Relaxed structures from a DFT study of an interstitial O2 molecule in amorphous In-Zn oxide (In:Zn = 1:1)

They can include metastable forms and reference structures, such as a clean host or a free molecule. Learned potentials proposed many of the starting structures, and made any amorphous part.

A periodic cell (In36O92Zn36, net moment 2 μB), relaxed in r2SCAN:
164
Lattice="12.8149 0 0 0 12.8149 0 0 0 12.8149" pbc="T T T"
O 1.973 1.777 0.041
O 11.136 11.939 0.308
O 3.01 9.206 0.538
O 1.095 11.475 0.492
In 5.159 12.567 0.634
In 9.714 10.398 0.652
O 6.435 1.442 0.788
Zn 4.886 8.888 0.823
O 1.03 3.922 0.885
O 0.336 6.925 1.096
O 8.73 3.568 1.162
O 1.691 4.896 1.216
In 4.63 5.489 1.202
Zn 7.638 5.168 1.268
O 5.562 10.673 1.32
Zn 11.728 2.055 1.439
O 3.864 3.416 1.486
O 8.43 6.898 1.496
In 10.864 7.115 1.472
In 8.347 0.76 1.559
O 11.359 3.974 1.631
Zn 12.578 12.345 1.576
O 5.591 7.396 1.788
Zn 2.123 10.369 1.8
O 10.792 9.107 1.862
O 8.651 11.615 2.043
In 2.286 1.931 2.249
O 4.162 0.864 2.373
O 0.332 1.197 2.391
O 10.177 1.304 2.445
In 5.598 2.517 2.471
O 6.184 4.582 2.469
Zn 1.496 7.228 2.643
Zn 6.957 10.871 2.609
Zn 7.345 7.763 2.843
O 3.318 6.226 2.874
In 9.514 3.232 3.078
O 1.131 9.066 3.061
In 12.453 4.799 3.233
O 12.049 11.455 3.158
O 10.966 6.272 3.318
Zn 12.014 9.505 3.344
O 7.457 1.719 3.351
O 2.554 11.469 3.419
O 1.416 3.481 3.479
Zn 4.634 7.497 3.541
Zn 10.514 12.593 3.695
O 7.526 9.442 3.781
Zn 4.068 12.587 4.044
O 11.3 3.328 4.243
O 5.989 11.859 4.204
O 0.909 6.092 4.277
Zn 0.089 2.1 4.422
O 8.476 4.521 4.387
In 2.78 4.795 4.36
Zn 2.407 9.683 4.432
O 4.614 3.638 4.519
In 6.34 4.915 4.497
O 6.372 6.999 4.451
O 4.163 9.021 4.499
In 0.712 12.104 4.516
Zn 9.705 6.138 4.689
O 1.749 1.084 4.766
In 7.326 0.482 5.144
O 11.809 0.524 5.054
O 11.181 9.715 5.11
O 9.163 12.207 5.086
In 9.148 9.861 5.18
In 5.785 10.018 5.29
O 9.161 7.689 5.699
O 4.35 0.815 5.773
O 1.218 10.488 5.765
Zn 5.04 2.619 6.132
O 7.066 2.35 6.175
Zn 11.226 3.598 6.169
O 2.804 5.675 6.279
O 0.248 3.9 6.422
O 10.178 5.22 6.436
In 0.639 5.99 6.404
Zn 2.475 1.041 6.508
In 8.441 3.92 6.54
In 7.176 7.383 6.46
Zn 12.45 9.563 6.547
O 7.495 9.755 6.499
O 6.669 5.214 6.552
In 10.623 0.263 6.746
O 10.039 2.315 7.04
O 4.611 10.65 6.956
O 12.341 7.622 7.109
Zn 2.627 10.507 7.201
O 6.936 12.727 7.205
Zn 3.677 7.223 7.274
Zn 4.937 12.495 7.256
O 5.431 7.976 7.384
In 10.313 7.049 7.543
O 2.414 8.634 7.651
O 9.853 11.393 7.699
O 12.419 0.678 7.802
Zn 0.287 2.48 7.823
O 2.266 2.709 7.801
Zn 7.925 11.214 7.843
O 2.459 12.385 7.817
O 5.103 3.05 8.048
Zn 2.587 4.648 8.09
Zn 5.59 4.993 8.17
O 8.239 6.838 8.197
In 6.888 1.807 8.446
Zn 5.371 9.567 8.435
O 12.746 10.186 8.432
O 8.228 3.696 8.603
O 1.017 5.818 8.556
O 3.925 5.88 8.774
O 5.011 0.53 9.025
In 0.976 8.059 8.984
O 10.143 8.667 8.973
In 0.726 12.235 9.025
O 8.732 0.91 9.319
In 3.499 1.905 9.254
In 9.97 2.602 9.251
Zn 8.191 8.409 9.32
O 7.238 10.04 9.322
In 10.842 10.572 9.303
O 12.036 3.073 9.434
O 10.616 5.91 9.404
Zn 12.353 5.081 9.555
In 8.402 5.438 9.853
O 6.234 5.493 9.979
O 4.66 10.192 10.149
O 1.664 1.068 10.244
Zn 4.813 12.144 10.417
O 11.691 12.202 10.404
O 6.619 2.244 10.63
O 2.62 7.877 10.64
O 3.709 3.335 10.725
In 4.48 6.724 10.674
O 1.422 10.985 10.683
In 10.685 7.605 10.839
O 12.791 7.705 10.766
Zn 7.72 0.418 10.866
Zn 5.558 3.902 10.851
O 8.513 7.273 10.927
O 9.366 3.82 11.068
In 0.603 2.603 11.181
In 6.566 10.012 11.347
O 0.229 4.701 11.429
In 3.002 9.837 11.385
O 10.777 9.683 11.505
O 6.439 12.076 11.604
Zn 10.711 0.49 11.75
O 5.716 8.102 11.851
In 12.509 10.761 11.876
O 3.738 12.066 12.032
Zn 1.981 12.801 12.016
In 1.337 6.645 12.052
O 8.917 1.001 12.322
O 11.682 2.153 12.274
In 7.76 2.9 12.253
O 3.419 5.856 12.325
In 10.974 4.271 12.391
Zn 3.427 3.047 12.51
O 10.623 6.286 12.468
O 6.309 4.553 12.636
Zn 7.643 7.599 12.625
O 8.023 9.526 12.719

A periodic cell (In36O92Zn36, net moment 2 μB), relaxed in HSE06:
164
Lattice="12.8149 0 0 0 12.8149 0 0 0 12.8149" pbc="T T T"
O 1.935 1.815 0.055
O 11.125 11.937 0.319
O 3.022 9.249 0.508
O 1.083 11.504 0.494
In 5.177 12.546 0.619
In 9.705 10.413 0.671
O 6.412 1.42 0.773
Zn 4.891 8.895 0.806
O 0.928 3.967 0.956
O 1.776 4.799 1.066
O 0.359 6.865 1.09
O 8.622 3.485 1.233
In 4.632 5.481 1.203
Zn 7.614 5.145 1.288
O 5.584 10.676 1.317
Zn 11.682 2.046 1.428
O 3.872 3.405 1.483
O 8.406 6.876 1.473
In 10.916 7.123 1.459
In 8.32 0.799 1.594
O 11.293 3.975 1.626
Zn 12.571 12.34 1.601
O 5.563 7.391 1.782
O 10.8 9.105 1.842
Zn 2.113 10.377 1.787
O 8.619 11.639 2.015
In 2.279 1.916 2.256
O 4.135 0.86 2.368
O 0.31 1.221 2.379
In 5.59 2.496 2.446
O 10.145 1.325 2.49
O 6.15 4.564 2.482
Zn 1.501 7.213 2.64
Zn 6.949 10.883 2.648
Zn 7.327 7.748 2.823
O 3.311 6.205 2.873
O 1.126 9.056 3.038
In 9.583 3.297 3.054
In 12.46 4.793 3.216
O 12.046 11.469 3.187
O 10.946 6.233 3.28
Zn 12.008 9.519 3.344
O 7.334 1.629 3.369
O 2.539 11.464 3.425
O 1.435 3.488 3.458
Zn 4.637 7.477 3.545
Zn 10.504 12.612 3.738
O 7.538 9.421 3.767
Zn 4.072 12.582 4.041
O 11.338 3.337 4.242
O 0.893 6.073 4.274
O 5.967 11.814 4.251
Zn 0.08 2.072 4.392
O 8.483 4.488 4.382
In 2.782 4.794 4.361
O 6.381 6.967 4.441
Zn 2.403 9.677 4.408
In 6.35 4.892 4.496
O 4.158 9.001 4.504
In 0.71 12.091 4.542
O 4.606 3.673 4.565
Zn 9.711 6.13 4.686
O 1.73 1.069 4.768
O 11.809 0.509 5.091
O 11.157 9.697 5.108
O 9.147 12.199 5.11
In 7.306 0.454 5.164
In 9.133 9.839 5.154
In 5.762 9.983 5.327
O 9.158 7.675 5.697
O 4.338 0.824 5.781
O 1.21 10.466 5.754
Zn 5.057 2.616 6.141
O 7.084 2.334 6.2
Zn 11.226 3.607 6.167
O 2.789 5.689 6.266
O 10.162 5.215 6.431
In 0.64 5.981 6.402
In 7.187 7.36 6.445
Zn 2.472 1.049 6.511
O 0.237 3.914 6.458
In 8.443 3.907 6.541
O 6.689 5.205 6.543
Zn 12.444 9.542 6.544
O 7.505 9.76 6.479
In 10.633 0.276 6.782
O 4.596 10.659 6.967
O 10.049 2.322 7.05
O 12.334 7.596 7.096
Zn 2.608 10.506 7.205
O 6.926 12.728 7.226
Zn 3.686 7.238 7.258
O 5.439 8.014 7.3
Zn 4.927 12.504 7.262
In 10.31 7.038 7.541
O 2.411 8.631 7.662
O 12.425 0.69 7.828
O 2.28 2.72 7.814
Zn 7.94 11.21 7.825
O 9.866 11.435 7.757
O 2.429 12.38 7.81
Zn 0.294 2.493 7.853
O 5.124 3.058 8.063
Zn 2.606 4.675 8.078
Zn 5.616 4.994 8.179
O 8.24 6.845 8.187
Zn 5.382 9.572 8.423
O 12.755 10.188 8.43
In 6.893 1.808 8.453
O 1.031 5.822 8.548
O 8.243 3.719 8.606
O 3.955 5.909 8.767
O 4.986 0.548 9.03
In 0.989 8.035 8.976
O 10.166 8.665 8.961
In 0.729 12.245 9.034
O 8.732 0.953 9.338
In 3.509 1.936 9.262
In 9.963 2.63 9.252
Zn 8.222 8.414 9.312
O 7.232 10.023 9.306
In 10.873 10.562 9.309
O 10.619 5.911 9.396
O 12.017 3.083 9.452
Zn 12.368 5.098 9.562
In 8.41 5.453 9.846
O 6.246 5.511 9.99
O 4.658 10.19 10.148
O 1.667 1.09 10.251
Zn 4.817 12.141 10.409
O 11.691 12.208 10.413
O 6.638 2.258 10.632
O 2.624 7.888 10.643
O 3.732 3.336 10.741
In 4.491 6.741 10.676
O 12.803 7.625 10.728
O 1.419 10.999 10.692
In 10.703 7.607 10.825
Zn 7.716 0.444 10.889
Zn 5.576 3.913 10.857
O 8.544 7.271 10.913
O 9.372 3.847 11.091
In 0.58 2.59 11.179
In 6.581 10.014 11.324
O 0.238 4.679 11.436
In 2.998 9.85 11.361
O 10.838 9.676 11.481
O 6.444 12.061 11.58
Zn 10.692 0.491 11.762
O 5.735 8.121 11.833
In 12.509 10.806 11.881
Zn 1.99 0.013 12.031
In 1.359 6.66 12.046
O 3.746 12.109 12.03
In 7.774 2.91 12.249
O 11.667 2.162 12.271
O 3.448 5.909 12.326
O 8.906 1.013 12.351
In 11.013 4.298 12.361
Zn 3.441 2.999 12.513
O 10.652 6.303 12.466
O 6.311 4.542 12.642
Zn 7.674 7.614 12.607
O 8.071 9.54 12.655

A periodic cell (In36O92Zn36, charge -1, net moment 1 μB), relaxed in r2SCAN:
164
Lattice="12.8149 0 0 0 12.8149 0 0 0 12.8149" pbc="T T T"
O 1.852 2.081 0.024
O 11.129 11.841 0.383
O 1.156 11.627 0.5
O 3.109 9.313 0.623
In 5.22 12.638 0.602
O 6.461 1.533 0.785
O 12.352 8.806 0.807
In 9.645 10.423 0.811
Zn 4.955 8.968 0.899
O 8.845 3.647 1.134
Zn 7.617 5.132 1.264
In 4.643 5.513 1.295
O 5.633 10.75 1.313
Zn 11.807 1.926 1.374
O 0.797 6.18 1.387
O 3.848 3.486 1.483
O 11.58 3.835 1.501
O 8.327 6.902 1.466
In 10.485 7.219 1.564
Zn 12.59 12.294 1.642
In 8.343 0.88 1.688
O 5.58 7.428 1.824
Zn 2.156 10.472 1.817
In 2.306 2.001 2.129
O 8.587 11.702 2.107
O 4.126 0.859 2.343
O 10.32 9.108 2.335
O 0.402 1.155 2.42
O 10.192 1.422 2.513
In 5.531 2.521 2.489
O 6.21 4.57 2.488
Zn 1.641 7.262 2.737
Zn 6.909 10.96 2.727
In 12.725 4.913 2.882
Zn 7.318 7.796 2.855
In 9.879 3.547 2.956
O 3.409 6.216 2.973
O 10.762 5.9 3.102
O 1.127 9.072 3.057
O 12.023 11.465 3.233
O 7.226 1.574 3.402
O 1.538 3.525 3.357
Zn 12.004 9.515 3.382
O 2.533 11.496 3.471
Zn 4.689 7.493 3.638
O 7.469 9.445 3.808
Zn 10.528 12.712 3.758
Zn 4.059 12.624 4.066
O 11.565 3.48 4.172
O 0.921 6.096 4.325
O 5.93 11.799 4.314
O 8.555 4.432 4.4
In 2.839 4.763 4.39
Zn 2.392 9.711 4.45
Zn 0.222 2.22 4.46
O 4.674 3.604 4.535
In 6.434 4.845 4.513
O 6.429 6.941 4.455
O 4.143 9.028 4.527
In 0.706 12.16 4.577
Zn 9.802 6.091 4.714
O 1.767 1.114 4.864
O 11.828 0.598 5.107
In 9.173 9.818 5.097
O 9.184 12.197 5.122
In 7.312 0.433 5.195
O 11.206 9.678 5.169
In 5.771 9.954 5.41
O 9.215 7.637 5.672
O 4.362 0.808 5.817
O 1.217 10.495 5.799
Zn 11.295 3.563 6.086
O 7.104 2.308 6.236
Zn 5.077 2.6 6.163
O 2.863 5.628 6.296
O 0.337 3.773 6.398
O 10.261 5.187 6.444
In 0.652 5.881 6.404
In 7.232 7.347 6.449
In 8.514 3.861 6.537
O 7.577 9.72 6.501
Zn 2.499 1.033 6.596
O 6.729 5.178 6.565
Zn 12.465 9.524 6.596
In 10.653 0.245 6.801
O 10.108 2.322 7.041
O 4.605 10.651 7.041
O 12.389 7.556 7.126
Zn 3.714 7.204 7.237
O 5.444 8.05 7.229
Zn 2.615 10.499 7.25
Zn 4.955 12.493 7.295
O 6.958 12.684 7.263
In 10.351 7.008 7.568
O 2.491 8.624 7.736
O 9.881 11.406 7.795
O 12.434 0.645 7.889
Zn 0.311 2.447 7.852
O 2.3 2.667 7.877
Zn 7.964 11.154 7.851
O 2.465 12.36 7.882
O 5.129 3.04 8.072
Zn 2.667 4.604 8.116
Zn 5.636 4.961 8.19
O 8.244 6.822 8.201
In 6.921 1.791 8.474
O 1.077 5.721 8.517
Zn 5.342 9.52 8.484
O 12.765 10.12 8.463
O 8.261 3.677 8.604
O 3.98 5.911 8.764
In 1.02 7.974 8.987
O 10.151 8.624 8.96
O 5.027 0.523 9.061
In 0.747 12.184 9.105
In 3.518 1.885 9.345
In 10.017 2.622 9.265
Zn 8.217 8.384 9.334
O 7.209 9.981 9.337
O 8.787 0.929 9.363
O 12.063 3.118 9.431
O 10.577 5.845 9.422
In 10.875 10.524 9.364
Zn 12.407 5.188 9.654
In 8.403 5.411 9.851
O 6.242 5.465 10.008
O 4.639 10.149 10.217
O 1.675 1.024 10.315
Zn 4.782 12.106 10.424
O 11.729 12.162 10.474
O 6.657 2.233 10.643
O 12.75 7.246 10.578
O 3.719 3.397 10.702
In 4.447 6.647 10.721
O 1.416 10.853 10.677
O 2.589 7.775 10.772
Zn 7.754 0.415 10.893
Zn 5.573 3.856 10.901
In 10.687 7.58 10.86
O 8.533 7.229 10.955
In 0.507 2.549 11.15
O 9.38 3.825 11.088
O 10.809 9.649 11.438
In 2.965 9.767 11.44
In 6.57 10.006 11.373
O 0.234 4.613 11.537
O 6.448 12.069 11.579
Zn 10.669 0.387 11.784
O 5.694 8.071 11.875
In 12.555 10.713 11.957
O 3.745 12.204 12.049
Zn 2.021 0.167 12.132
O 11.607 2.056 12.227
In 1.254 6.505 12.178
In 7.798 2.885 12.275
O 8.905 0.963 12.402
In 10.976 4.282 12.397
O 3.385 5.669 12.385
Zn 3.135 3.572 12.48
O 6.347 4.562 12.639
O 10.8 6.351 12.582
Zn 7.552 7.575 12.581
O 8.057 9.494 12.717
O 0.54 8.648 12.751

A periodic cell (In36O92Zn36, charge -1, net moment 1 μB), relaxed in HSE06:
164
Lattice="12.8149 0 0 0 12.8149 0 0 0 12.8149" pbc="T T T"
O 1.779 2.153 0.039
O 12.732 8.923 0.408
O 11.121 11.858 0.392
O 3.3 9.647 0.514
O 1.157 11.701 0.496
In 5.242 12.681 0.604
O 6.496 1.556 0.823
In 9.639 10.431 0.771
Zn 5.032 9.046 0.909
O 8.853 3.688 1.133
Zn 7.582 5.131 1.268
In 4.624 5.508 1.307
Zn 11.782 1.948 1.39
O 0.737 6.158 1.399
O 5.708 10.843 1.358
O 3.855 3.486 1.484
O 11.553 3.854 1.51
O 8.293 6.91 1.461
In 10.426 7.144 1.553
In 8.34 0.862 1.713
Zn 12.593 12.306 1.665
O 5.539 7.454 1.822
Zn 2.188 10.538 1.784
In 2.298 2.022 2.111
O 10.535 9.08 2.097
O 8.661 11.699 2.132
O 4.112 0.897 2.373
O 0.391 1.185 2.422
O 10.166 1.437 2.534
In 5.529 2.523 2.506
O 6.187 4.575 2.504
Zn 1.604 7.229 2.743
Zn 6.966 10.989 2.786
In 12.709 4.892 2.901
Zn 7.278 7.798 2.863
In 9.866 3.552 2.962
O 3.397 6.205 2.982
O 1.165 9.07 2.991
O 10.733 5.892 3.12
O 12.04 11.464 3.248
O 7.198 1.534 3.419
O 1.544 3.521 3.366
Zn 12.033 9.514 3.356
O 2.527 11.512 3.478
Zn 4.672 7.489 3.647
O 7.545 9.438 3.801
Zn 10.504 12.686 3.764
Zn 4.058 12.639 4.073
O 11.556 3.469 4.17
O 0.898 6.077 4.333
Zn 0.193 2.171 4.42
O 8.538 4.409 4.404
In 2.837 4.753 4.392
Zn 2.4 9.718 4.405
O 5.936 11.787 4.36
In 6.43 4.849 4.521
O 6.415 6.936 4.464
O 4.157 9.04 4.523
O 4.678 3.623 4.558
In 0.696 12.139 4.613
Zn 9.775 6.074 4.738
O 1.72 1.087 4.912
O 11.798 0.561 5.115
O 11.192 9.62 5.138
O 9.164 12.179 5.144
In 7.308 0.424 5.223
In 9.17 9.814 5.156
In 5.751 9.96 5.441
O 9.196 7.624 5.703
O 4.338 0.811 5.83
O 1.21 10.454 5.776
Zn 11.278 3.546 6.084
O 7.107 2.292 6.249
Zn 5.079 2.589 6.176
O 2.84 5.609 6.291
O 0.304 3.767 6.438
In 0.649 5.842 6.406
In 8.499 3.844 6.545
O 10.235 5.167 6.454
In 7.217 7.339 6.464
O 7.555 9.719 6.504
Zn 2.488 1.03 6.628
O 6.742 5.177 6.558
Zn 12.466 9.482 6.587
In 10.647 0.244 6.816
O 10.089 2.308 7.045
O 12.385 7.509 7.134
O 4.577 10.646 7.054
O 5.437 8.052 7.231
Zn 3.712 7.186 7.256
Zn 2.577 10.473 7.26
Zn 4.925 12.491 7.307
O 6.933 12.679 7.277
In 10.336 6.985 7.573
O 2.459 8.59 7.742
O 9.868 11.41 7.809
O 12.42 0.637 7.888
Zn 0.305 2.439 7.886
O 2.305 2.637 7.922
Zn 7.949 11.158 7.862
O 2.431 12.33 7.894
O 5.144 3.034 8.083
Zn 2.688 4.574 8.121
Zn 5.662 4.936 8.197
O 8.234 6.817 8.209
O 12.754 10.152 8.441
In 6.894 1.78 8.485
O 1.072 5.671 8.522
Zn 5.323 9.531 8.494
O 8.253 3.686 8.608
O 4.006 5.882 8.751
O 10.167 8.614 8.945
In 1.032 7.85 8.971
O 4.999 0.534 9.058
In 0.724 12.184 9.104
In 9.979 2.618 9.261
Zn 8.242 8.381 9.339
O 7.185 9.952 9.331
In 10.888 10.514 9.347
O 8.756 0.939 9.368
In 3.487 1.852 9.423
O 12.013 3.095 9.448
O 10.572 5.851 9.422
Zn 12.379 5.149 9.644
In 8.409 5.415 9.854
O 6.252 5.451 10.027
O 4.593 10.178 10.244
O 1.608 1.043 10.314
Zn 4.776 12.115 10.453
O 11.699 12.171 10.469
O 12.771 7.224 10.595
O 6.675 2.23 10.664
O 3.714 3.424 10.69
In 4.478 6.591 10.718
O 2.639 7.675 10.677
O 1.416 10.896 10.715
Zn 7.73 0.429 10.916
Zn 5.58 3.826 10.903
In 10.714 7.584 10.852
O 8.566 7.224 10.952
O 9.359 3.829 11.094
In 0.449 2.534 11.169
In 2.88 9.621 11.344
In 6.553 9.996 11.347
O 10.822 9.656 11.399
O 0.187 4.587 11.533
O 6.455 12.032 11.579
Zn 10.644 0.397 11.795
O 5.708 8.067 11.848
O 3.861 0.028 11.967
In 12.533 10.784 11.955
Zn 2.01 0.195 12.134
O 11.563 2.067 12.247
In 1.242 6.376 12.182
In 7.795 2.888 12.302
O 8.883 0.964 12.426
In 10.934 4.276 12.412
O 3.377 5.669 12.399
Zn 3.152 3.529 12.477
O 10.801 6.345 12.57
Zn 7.562 7.59 12.554
O 6.325 4.556 12.651
O 1.033 8.541 12.671
O 8.052 9.513 12.691

A periodic cell (In36O92Zn36, charge -2), relaxed in r2SCAN:
164
Lattice="12.8149 0 0 0 12.8149 0 0 0 12.8149" pbc="T T T"
O 1.851 2.122 0.01
O 0.27 8.773 0.236
O 11.125 11.788 0.4
O 1.177 11.659 0.48
O 3.108 9.296 0.596
In 5.211 12.64 0.567
O 6.462 1.513 0.764
Zn 4.954 8.969 0.879
In 9.665 10.373 0.923
O 8.793 3.554 1.183
O 11.922 8.855 1.164
Zn 11.811 1.926 1.348
Zn 7.625 5.089 1.265
In 4.632 5.522 1.314
O 5.617 10.758 1.278
O 0.832 6.171 1.405
O 8.309 6.864 1.449
O 3.851 3.493 1.468
O 11.573 3.834 1.491
In 10.452 7.28 1.603
Zn 12.6 12.3 1.618
In 8.358 0.905 1.677
O 5.555 7.432 1.823
Zn 2.088 10.407 1.788
In 2.317 2.02 2.105
O 8.569 11.726 2.119
O 4.124 0.866 2.322
O 0.412 1.166 2.403
O 10.221 1.406 2.505
In 5.538 2.519 2.456
O 6.199 4.569 2.488
O 9.967 9.092 2.634
Zn 6.877 10.993 2.699
Zn 1.661 7.257 2.759
Zn 7.301 7.786 2.817
In 12.722 4.913 2.878
In 9.891 3.527 2.957
O 3.421 6.206 3.009
O 10.759 5.882 3.079
O 1.203 9.061 3.092
O 12.036 11.444 3.2
Zn 12.028 9.478 3.278
O 7.233 1.599 3.39
O 1.541 3.522 3.354
O 2.541 11.49 3.447
Zn 4.702 7.492 3.658
Zn 10.543 12.691 3.746
O 7.34 9.441 3.768
Zn 4.042 12.641 4.056
O 11.58 3.47 4.171
O 0.919 6.081 4.334
O 5.925 11.836 4.3
Zn 0.223 2.18 4.411
O 8.563 4.404 4.404
In 2.833 4.752 4.413
O 6.449 6.914 4.44
O 4.669 3.6 4.547
In 6.439 4.822 4.516
Zn 2.438 9.726 4.464
O 4.167 9.009 4.579
In 0.722 12.13 4.554
Zn 9.821 6.047 4.702
O 1.774 1.096 4.865
In 9.213 9.672 4.856
O 11.856 0.577 5.088
O 11.251 9.65 5.107
O 9.209 12.238 5.118
In 7.341 0.444 5.176
In 5.809 9.979 5.385
O 9.228 7.596 5.629
O 4.35 0.811 5.824
O 1.249 10.504 5.812
Zn 11.324 3.553 6.087
O 7.109 2.306 6.24
Zn 5.074 2.598 6.174
O 2.87 5.637 6.312
O 0.355 3.791 6.419
O 10.282 5.176 6.445
In 0.661 5.893 6.419
In 7.247 7.348 6.425
O 7.649 9.691 6.409
In 8.526 3.858 6.543
Zn 2.489 1.012 6.606
O 6.737 5.172 6.565
Zn 12.458 9.539 6.564
In 10.666 0.243 6.778
O 10.124 2.323 7.034
O 4.635 10.65 7.032
O 12.4 7.566 7.119
O 6.986 12.665 7.24
Zn 3.727 7.213 7.254
O 5.474 8.026 7.259
Zn 2.638 10.51 7.263
Zn 4.992 12.492 7.27
In 10.368 7.002 7.56
Zn 8.018 11.111 7.75
O 2.526 8.642 7.774
O 9.909 11.441 7.823
O 12.443 0.646 7.891
Zn 0.325 2.445 7.853
O 2.312 2.672 7.885
O 2.468 12.36 7.916
O 5.141 3.048 8.078
Zn 2.663 4.615 8.14
Zn 5.641 4.973 8.196
O 8.261 6.806 8.175
O 12.763 10.115 8.435
In 6.934 1.786 8.469
O 1.088 5.756 8.533
Zn 5.369 9.518 8.476
O 8.281 3.677 8.609
O 3.981 5.919 8.785
O 10.159 8.62 8.924
O 5.043 0.529 9.036
In 1.006 8.038 8.99
In 0.739 12.177 9.132
In 10.038 2.623 9.265
Zn 8.231 8.383 9.288
O 7.234 9.985 9.305
O 8.798 0.943 9.357
In 3.527 1.88 9.351
O 12.077 3.136 9.426
O 10.584 5.854 9.434
In 10.881 10.522 9.371
Zn 12.425 5.226 9.671
In 8.408 5.416 9.849
O 6.248 5.463 10.012
O 4.675 10.144 10.209
O 1.674 1.032 10.32
Zn 4.824 12.096 10.389
O 11.771 12.139 10.502
O 6.658 2.221 10.631
O 12.728 7.311 10.578
O 3.721 3.4 10.703
In 4.421 6.651 10.744
O 1.386 10.763 10.654
O 2.559 7.799 10.816
Zn 7.783 0.4 10.883
Zn 5.577 3.853 10.904
O 8.515 7.245 10.932
In 10.663 7.604 10.878
In 0.509 2.577 11.143
O 9.397 3.835 11.098
O 10.746 9.668 11.381
In 2.998 9.805 11.431
In 6.627 9.992 11.36
O 0.23 4.653 11.545
O 6.471 12.054 11.557
Zn 10.7 0.344 11.802
O 5.705 8.076 11.869
In 12.555 10.598 12.001
O 3.745 12.221 11.994
Zn 2.019 0.196 12.136
O 11.614 2.048 12.211
In 7.817 2.871 12.249
In 1.143 6.724 12.244
O 8.928 0.951 12.39
In 11.011 4.321 12.38
O 3.401 5.697 12.409
Zn 3.089 3.658 12.466
O 6.381 4.532 12.628
O 10.772 6.371 12.602
Zn 7.554 7.558 12.575
O 8.072 9.477 12.761

A periodic cell (In36O92Zn36, charge -2), relaxed in HSE06:
164
Lattice="12.8149 0 0 0 12.8149 0 0 0 12.8149" pbc="T T T"
O 1.853 2.146 0.012
O 0.219 8.763 0.244
O 11.106 11.745 0.406
O 1.145 11.666 0.465
O 3.12 9.35 0.552
In 5.231 12.625 0.561
O 6.466 1.476 0.762
Zn 4.954 8.989 0.862
In 9.605 10.415 0.975
O 11.915 8.825 1.167
Zn 11.805 1.956 1.349
O 8.724 3.454 1.266
Zn 7.61 5.043 1.259
O 5.624 10.769 1.3
In 4.566 5.55 1.401
O 0.868 6.151 1.382
O 8.287 6.835 1.429
O 3.849 3.502 1.491
O 11.54 3.865 1.472
In 10.42 7.28 1.582
Zn 12.585 12.295 1.624
In 8.354 0.948 1.706
O 5.502 7.447 1.841
Zn 2.095 10.432 1.762
In 2.316 2.03 2.101
O 8.537 11.768 2.15
O 4.115 0.89 2.324
O 0.414 1.179 2.378
In 5.543 2.517 2.402
O 10.233 1.407 2.512
O 6.159 4.579 2.48
O 9.933 9.08 2.612
Zn 6.859 11.012 2.739
Zn 1.631 7.251 2.771
Zn 7.256 7.756 2.794
In 12.716 4.916 2.858
In 9.895 3.515 2.962
O 10.767 5.91 3.063
O 3.397 6.224 3.07
O 1.211 9.069 3.068
O 12.043 11.464 3.226
O 1.541 3.533 3.347
Zn 12.031 9.496 3.254
O 7.186 1.616 3.399
O 2.545 11.502 3.437
Zn 4.702 7.501 3.705
O 7.325 9.416 3.75
Zn 10.571 12.741 3.795
O 11.586 3.479 4.149
Zn 4.039 12.678 4.059
O 0.887 6.068 4.327
O 5.934 11.85 4.34
Zn 0.239 2.174 4.394
O 8.562 4.376 4.41
In 2.818 4.746 4.434
O 6.446 6.88 4.44
Zn 2.448 9.742 4.43
In 6.446 4.795 4.51
O 4.657 3.647 4.595
O 4.179 9.034 4.597
In 0.744 12.136 4.559
Zn 9.825 6.003 4.69
In 9.196 9.522 4.804
O 1.8 1.09 4.854
O 11.91 0.588 5.125
O 11.211 9.612 5.075
In 7.333 0.487 5.193
O 9.234 12.447 5.183
In 5.813 9.995 5.4
O 9.192 7.536 5.621
O 4.351 0.826 5.843
O 1.243 10.491 5.788
Zn 11.323 3.551 6.067
Zn 5.079 2.608 6.193
O 7.114 2.32 6.27
O 2.836 5.654 6.313
O 0.345 3.788 6.427
O 10.279 5.168 6.442
In 0.644 5.88 6.405
In 7.222 7.311 6.427
O 7.667 9.69 6.37
Zn 12.441 9.534 6.525
Zn 2.492 1.017 6.611
In 8.525 3.864 6.566
O 6.737 5.157 6.561
In 10.66 0.28 6.792
O 4.628 10.653 7.035
O 10.132 2.353 7.052
O 12.382 7.549 7.09
O 5.475 8.024 7.249
Zn 3.717 7.218 7.29
Zn 2.617 10.505 7.264
Zn 4.993 12.495 7.279
O 6.981 12.675 7.256
In 10.355 6.98 7.555
Zn 8.044 11.117 7.707
O 2.522 8.645 7.826
O 9.926 11.46 7.833
O 12.421 0.658 7.927
Zn 0.324 2.448 7.874
O 2.317 2.678 7.901
O 2.423 12.35 7.904
O 5.158 3.039 8.103
Zn 2.65 4.633 8.136
Zn 5.648 4.958 8.212
O 8.257 6.791 8.165
O 12.762 10.1 8.405
In 6.942 1.774 8.48
O 1.068 5.767 8.511
Zn 5.373 9.526 8.467
O 8.295 3.692 8.628
O 3.988 5.913 8.8
In 0.945 8.033 8.937
O 10.167 8.612 8.878
O 5.01 0.524 9.046
In 0.731 12.188 9.145
In 10.044 2.635 9.264
Zn 8.251 8.381 9.26
O 7.231 9.968 9.284
In 10.901 10.513 9.342
O 8.821 0.962 9.363
In 3.531 1.892 9.36
O 12.075 3.14 9.447
O 10.585 5.861 9.427
Zn 12.425 5.217 9.657
In 8.407 5.42 9.857
O 6.252 5.464 10.023
O 4.667 10.133 10.215
O 1.669 1.045 10.323
Zn 4.822 12.088 10.405
O 11.784 12.122 10.507
O 6.702 2.188 10.622
O 12.73 7.323 10.556
O 1.38 10.746 10.649
O 3.758 3.381 10.717
In 4.44 6.619 10.767
In 10.668 7.607 10.849
Zn 7.795 0.391 10.891
Zn 5.619 3.817 10.907
O 8.532 7.248 10.913
O 2.564 7.735 10.868
O 9.441 3.848 11.108
In 0.511 2.573 11.152
O 10.789 9.653 11.305
In 6.641 9.979 11.329
In 2.979 9.748 11.379
O 0.243 4.658 11.533
O 6.485 12.021 11.542
Zn 10.719 0.33 11.818
O 5.724 8.085 11.863
In 12.546 10.59 11.991
O 3.765 12.302 12.003
Zn 2.022 0.206 12.145
O 11.63 2.043 12.213
In 7.887 2.846 12.227
In 1.1 6.755 12.237
O 8.939 0.934 12.406
In 11.059 4.352 12.351
O 3.504 5.666 12.432
Zn 3.126 3.653 12.473
O 6.507 4.449 12.574
O 10.784 6.39 12.586
Zn 7.576 7.57 12.555
O 8.102 9.493 12.727
